Relaxed structures: R-3m RbLaS2(10-14) on P212121 BeO2H2(011)

2 cells of RbLaS2(10-14) on 2 of BeO2H2(011), with [1-210] along [01-1]; the film is strained by −2.4% and −3.1% in the plane and +1.5% along its normal. The learned potential PET-MAD placed the film on the substrate, for up to three pairs of terminations. DFT then relaxed up to 6 Å on each side of the interface, with the rest of the substrate held and the rest of the film rigid, and the same atoms of each slab alone.

The interface (32 Be, 64 H, 12 La, 64 O, 12 Rb and 24 S atoms), relaxed in r2SCAN+rVV10:
208
Lattice="0 8.3211 0 -8.8638 0 0 0 0 46.08" pbc="T T F"
H -5.117 5.88 6.587
H -0.685 5.88 6.587
H -7.865 7.429 6.719
H -3.433 7.429 6.719
O -5.937 5.411 6.763
O -1.505 5.411 6.763
H -5.558 4.267 7.275
H -1.126 4.267 7.275
O -7.933 7.043 7.59
O -3.501 7.043 7.59
H -6.098 0.782 7.867
H -1.666 0.782 7.867
O -5.142 0.74 7.962
O -0.71 0.74 7.962
O -5.334 3.417 7.966
O -0.902 3.417 7.966
Be -6.751 5.992 8.01
Be -2.319 5.992 8.01
Be -4.534 2.154 8.125
Be -0.102 2.154 8.125
H -8.318 4.508 8.493
H -3.886 4.508 8.493
Be -4.539 7.706 8.652
Be -0.107 7.706 8.652
O -7.568 2.133 8.788
O -3.137 2.133 8.788
O -7.435 4.758 8.824
O -3.003 4.758 8.824
Be -6.548 3.397 9.025
Be -2.116 3.397 9.025
O -5.771 6.764 9.081
O -1.339 6.764 9.081
H -7.548 1.375 9.403
H -3.116 1.375 9.403
H -5.577 6.354 9.941
H -1.145 6.354 9.941
H -7.217 7.646 9.886
H -2.785 7.646 9.886
O -8.095 8.053 10.006
O -3.664 8.053 10.006
O -5.941 3.205 10.528
O -1.509 3.205 10.528
H -7.847 4.873 10.557
H -3.415 4.873 10.557
H -5.051 3.582 10.661
H -0.619 3.582 10.661
H -5.456 1.525 11.09
H -1.024 1.525 11.09
O -8.043 4.476 11.427
O -3.611 4.476 11.427
Be -8.706 7.928 11.515
Be -4.274 7.928 11.515
O -5.253 0.88 11.797
O -0.821 0.88 11.797
O -5.171 6.566 11.761
O -0.74 6.566 11.761
Be -6.806 3.521 11.89
Be -2.374 3.521 11.89
H -6.064 6.855 12.047
H -1.632 6.855 12.047
H -8.28 1.908 12.325
H -3.848 1.908 12.325
Be -4.59 5.242 12.482
Be -0.158 5.242 12.482
O -7.387 2.197 12.611
O -2.955 2.197 12.611
O -7.468 7.883 12.575
O -3.037 7.883 12.575
Be -6.489 0.835 12.857
Be -2.058 0.835 12.857
O -5.827 4.287 12.945
O -1.395 4.287 12.945
H -7.672 7.238 13.283
H -3.24 7.238 13.283
H -7.232 5.181 13.678
H -2.8 5.181 13.678
H -5.624 3.895 13.819
H -1.192 3.895 13.819
O -8.124 5.558 13.829
O -3.692 5.558 13.829
O -5.908 0.701 14.36
O -1.476 0.701 14.36
H -7.84 2.364 14.369
H -3.408 2.364 14.369
H -5.016 1.079 14.511
H -0.584 1.079 14.511
H -5.456 7.343 14.906
H -1.024 7.343 14.906
O -8.043 1.972 15.243
O -3.611 1.972 15.243
Be -8.706 5.424 15.331
Be -4.274 5.424 15.331
O -5.171 4.063 15.578
O -0.74 4.063 15.578
O -5.253 6.697 15.614
O -0.821 6.697 15.614
Be -6.806 1.018 15.707
Be -2.374 1.018 15.707
H -6.064 4.351 15.864
H -1.632 4.351 15.864
H -8.28 7.725 16.141
H -3.848 7.725 16.141
Be -4.59 2.738 16.298
Be -0.158 2.738 16.298
O -7.468 5.379 16.391
O -3.037 5.379 16.391
O -7.387 8.014 16.427
O -2.955 8.014 16.427
Be -6.489 6.652 16.674
Be -2.058 6.652 16.674
O -5.827 1.784 16.762
O -1.395 1.784 16.762
H -7.692 4.749 17.102
H -3.232 4.731 17.092
H -7.282 2.717 17.541
H -2.803 2.689 17.47
H -5.611 1.381 17.624
H -1.182 1.399 17.635
O -3.69 3.073 17.62
O -8.169 3.104 17.673
O -1.498 6.445 18.216
O -5.886 6.493 18.186
H -7.822 8.103 18.175
H -3.342 8.084 18.223
H -4.997 6.883 18.323
H -0.597 6.8 18.359
H -5.315 4.917 18.783
H -1.036 4.815 18.944
O -8.025 7.709 19.045
Be -4.243 2.915 19.114
O -3.581 7.693 19.085
Be -8.726 2.919 19.202
O -5.113 1.533 19.347
O -0.721 1.541 19.343
O -5.239 4.183 19.434
Be -6.766 6.825 19.542
H -6.005 1.792 19.646
Be -2.324 6.794 19.617
H -1.606 1.808 19.651
O -0.792 4.199 19.665
Be -4.525 0.22 20.102
Be -0.087 0.236 20.1
O -3.018 2.897 20.145
Be -6.617 4.114 20.14
O -7.431 2.836 20.189
H -8.284 5.287 20.196
H -3.807 5.262 20.236
O -7.328 5.48 20.297
O -2.919 5.525 20.533
O -5.73 7.559 20.57
O -1.288 7.575 20.58
Be -2.084 4.09 20.669
H -7.627 1.999 20.8
H -3.21 2.159 20.768
H -2.728 0.249 21.214
H -7.163 0.255 21.239
O -8.006 0.726 21.294
O -3.597 0.671 21.352
H -5.694 7.377 21.527
H -1.295 7.434 21.554
S -1.659 3.618 22.794
Rb -7.968 5.697 23.26
La -3.499 5.689 23.517
La -3.522 1.47 23.632
S -1.598 7.699 23.707
Rb -8.072 1.615 23.788
S -5.457 3.598 23.764
S -5.518 7.713 23.833
S -3.55 5.62 26.419
S -3.557 1.498 26.535
La -5.521 3.576 26.7
Rb -1.063 3.582 26.707
La -5.516 7.712 26.723
Rb -1.098 7.705 26.85
S -7.461 1.481 27.009
S -7.471 5.641 26.965
S -5.524 3.562 29.661
S -5.524 7.723 29.661
La -7.475 1.479 29.892
Rb -3.045 1.482 29.893
La -7.475 5.64 29.892
Rb -3.045 5.643 29.893
S -0.563 3.561 30.124
S -0.563 7.721 30.124
S -7.507 1.482 32.824
S -7.507 5.642 32.824
Rb -5.028 3.562 33.055
La -0.594 3.559 33.054
Rb -5.028 7.723 33.055
La -0.594 7.72 33.054
S -2.546 1.481 33.286
S -2.546 5.641 33.286
S -0.624 3.563 35.989
S -0.624 7.723 35.989
Rb -7.031 1.484 36.196
La -2.552 1.481 36.218
Rb -7.031 5.644 36.196
La -2.552 5.641 36.218
S -4.546 3.564 36.367
S -4.546 7.724 36.367
S -2.699 1.486 39.108
S -2.699 5.646 39.108
La -4.699 3.565 39.175
La -4.699 7.726 39.175
S -6.519 1.484 39.496
Rb -0.181 3.566 39.493
S -6.519 5.645 39.496
Rb -0.181 7.726 39.493

The strained slab of R-3m RbLaS2(10-14) alone (12 La, 12 Rb and 24 S atoms), relaxed in r2SCAN+rVV10:
48
Lattice="0 8.3211 0 -8.8638 0 0 0 0 30.24" pbc="T T F"
Rb -7.893 1.482 7.073
S -1.553 3.562 7.083
Rb -7.892 5.642 7.061
S -1.552 7.723 7.086
La -3.389 1.482 7.414
La -3.389 5.642 7.415
S -5.382 3.562 7.479
S -5.382 7.722 7.478
S -3.536 1.48 10.223
S -3.536 5.641 10.223
La -5.526 3.561 10.383
Rb -1.046 3.56 10.413
La -5.526 7.721 10.382
Rb -1.046 7.721 10.416
S -7.457 1.48 10.614
S -7.457 5.641 10.614
S -5.526 3.56 13.318
S -5.526 7.721 13.318
La -7.477 1.477 13.548
Rb -3.046 1.48 13.55
La -7.477 5.638 13.548
Rb -3.046 5.641 13.55
S -0.565 3.559 13.781
S -0.565 7.72 13.781
S -7.509 1.48 16.48
S -7.509 5.641 16.48
Rb -5.03 3.561 16.712
La -0.596 3.558 16.711
Rb -5.03 7.721 16.712
La -0.596 7.718 16.711
S -2.548 1.479 16.943
S -2.548 5.639 16.943
S -0.626 3.561 19.646
S -0.626 7.722 19.646
Rb -7.033 1.482 19.853
La -2.554 1.479 19.874
Rb -7.033 5.643 19.853
La -2.554 5.64 19.874
S -4.548 3.562 20.024
S -4.548 7.723 20.024
S -2.7 1.484 22.765
La -4.7 3.563 22.832
S -2.7 5.645 22.765
La -4.7 7.724 22.832
Rb -0.183 3.564 23.15
Rb -0.183 7.725 23.15
S -6.521 1.482 23.152
S -6.521 5.643 23.152
